Relaxed structures: Mg2ZnBN3

In Mg2ZnBN3, one Zn atom in 6 was replaced by Li or Al. All runs used one cell of 42 atoms, in which the atoms and the lattice relaxed.

Mg2ZnBN3 (P63/mmc), relaxed in r2SCAN+rVV10:
{"group": "P6_3/mmc", "cell": {"a": 3.435, "c": 16.455}, "sites": [["B", "2a", 0, 0, 0], ["Mg", "4f", "1/3", "2/3", 0.1229], ["N", "2c", "1/3", "2/3", 0.25], ["N", "4e", 0, 0, 0.0813], ["Zn", "2b", 0, 0, 0.25]]}

Li substituting for Zn in Mg2ZnBN3 (P63/mmc), 1 in 6, spin-polarized, relaxed in r2SCAN:
{"group": "P-62m", "cell": {"a": 5.958, "c": 16.446}, "sites": [["B", "2e", 0, 0, 0.2486], ["B", "4h", "1/3", "2/3", 0.2504], ["Li", "1a", 0, 0, 0], ["Mg", "6i", 0, 0.3325, 0.1261], ["Mg", "6i", 0, 0.6673, 0.3718], ["N", "2e", 0, 0, 0.1675], ["N", "2e", 0, 0, 0.3301], ["N", "3f", 0, 0.3433, 0], ["N", "3g", 0, 0.6671, 0.5], ["N", "4h", "1/3", "2/3", 0.1694], ["N", "4h", "1/3", "2/3", 0.3319], ["Zn", "1b", 0, 0, 0.5], ["Zn", "2c", "1/3", "2/3", 0], ["Zn", "2d", "1/3", "2/3", 0.5]]}

Li substituting for Zn in Mg2ZnBN3 (P63/mmc), 1 in 6, spin-polarized, relaxed in PBEsol:
{"group": "P-62m", "cell": {"a": 5.944, "c": 16.498}, "sites": [["B", "2e", 0, 0, 0.2484], ["B", "4h", "1/3", "2/3", 0.2505], ["Li", "1a", 0, 0, 0], ["Mg", "6i", 0, 0.3329, 0.1259], ["Mg", "6i", 0, 0.6675, 0.3719], ["N", "2e", 0, 0, 0.1671], ["N", "2e", 0, 0, 0.3301], ["N", "3f", 0, 0.3439, 0], ["N", "3g", 0, 0.6671, 0.5], ["N", "4h", "1/3", "2/3", 0.1694], ["N", "4h", "1/3", "2/3", 0.3321], ["Zn", "1b", 0, 0, 0.5], ["Zn", "2c", "1/3", "2/3", 0], ["Zn", "2d", "1/3", "2/3", 0.5]]}

Li substituting for Zn in Mg2ZnBN3 (P63/mmc), 1 in 6, spin-polarized, relaxed in r2SCAN+rVV10:
{"group": "P-62m", "cell": {"a": 5.941, "c": 16.424}, "sites": [["B", "2e", 0, 0, 0.2488], ["B", "4h", "1/3", "2/3", 0.2504], ["Li", "1a", 0, 0, 0], ["Mg", "6i", 0, 0.3324, 0.1261], ["Mg", "6i", 0, 0.6673, 0.3719], ["N", "2e", 0, 0, 0.1675], ["N", "2e", 0, 0, 0.3304], ["N", "3f", 0, 0.343, 0], ["N", "3g", 0, 0.667, 0.5], ["N", "4h", "1/3", "2/3", 0.1692], ["N", "4h", "1/3", "2/3", 0.332], ["Zn", "1b", 0, 0, 0.5], ["Zn", "2c", "1/3", "2/3", 0], ["Zn", "2d", "1/3", "2/3", 0.5]]}

Al substituting for Zn in Mg2ZnBN3 (P63/mmc), 1 in 6, relaxed in r2SCAN:
{"group": "P-62m", "cell": {"a": 5.985, "c": 16.377}, "sites": [["Al", "1a", 0, 0, 0], ["B", "2e", 0, 0, 0.2455], ["B", "4h", "1/3", "2/3", 0.2494], ["Mg", "6i", 0, 0.3368, 0.1299], ["Mg", "6i", 0, 0.6681, 0.3721], ["N", "2e", 0, 0, 0.163], ["N", "2e", 0, 0, 0.3269], ["N", "3f", 0, 0.3128, 0], ["N", "3g", 0, 0.6675, 0.5], ["N", "4h", "1/3", "2/3", 0.1672], ["N", "4h", "1/3", "2/3", 0.3307], ["Zn", "1b", 0, 0, 0.5], ["Zn", "2c", "1/3", "2/3", 0], ["Zn", "2d", "1/3", "2/3", 0.5]]}

Al substituting for Zn in Mg2ZnBN3 (P63/mmc), 1 in 6, relaxed in PBEsol:
{"group": "P-62m", "cell": {"a": 5.974, "c": 16.414}, "sites": [["Al", "1a", 0, 0, 0], ["B", "2e", 0, 0, 0.2445], ["B", "4h", "1/3", "2/3", 0.2497], ["Mg", "6i", 0, 0.3378, 0.1297], ["Mg", "6i", 0, 0.6687, 0.3721], ["N", "2e", 0, 0, 0.1618], ["N", "2e", 0, 0, 0.3261], ["N", "3f", 0, 0.315, 0], ["N", "3g", 0, 0.6677, 0.5], ["N", "4h", "1/3", "2/3", 0.1673], ["N", "4h", "1/3", "2/3", 0.3312], ["Zn", "1b", 0, 0, 0.5], ["Zn", "2c", "1/3", "2/3", 0], ["Zn", "2d", "1/3", "2/3", 0.5]]}

Al substituting for Zn in Mg2ZnBN3 (P63/mmc), 1 in 6, relaxed in r2SCAN+rVV10:
{"group": "P-62m", "cell": {"a": 5.972, "c": 16.341}, "sites": [["Al", "1a", 0, 0, 0], ["B", "2e", 0, 0, 0.2452], ["B", "4h", "1/3", "2/3", 0.2494], ["Mg", "6i", 0, 0.337, 0.1298], ["Mg", "6i", 0, 0.6683, 0.3721], ["N", "2e", 0, 0, 0.1626], ["N", "2e", 0, 0, 0.3268], ["N", "3f", 0, 0.3132, 0], ["N", "3g", 0, 0.6675, 0.5], ["N", "4h", "1/3", "2/3", 0.167], ["N", "4h", "1/3", "2/3", 0.3309], ["Zn", "1b", 0, 0, 0.5], ["Zn", "2c", "1/3", "2/3", 0], ["Zn", "2d", "1/3", "2/3", 0.5]]}
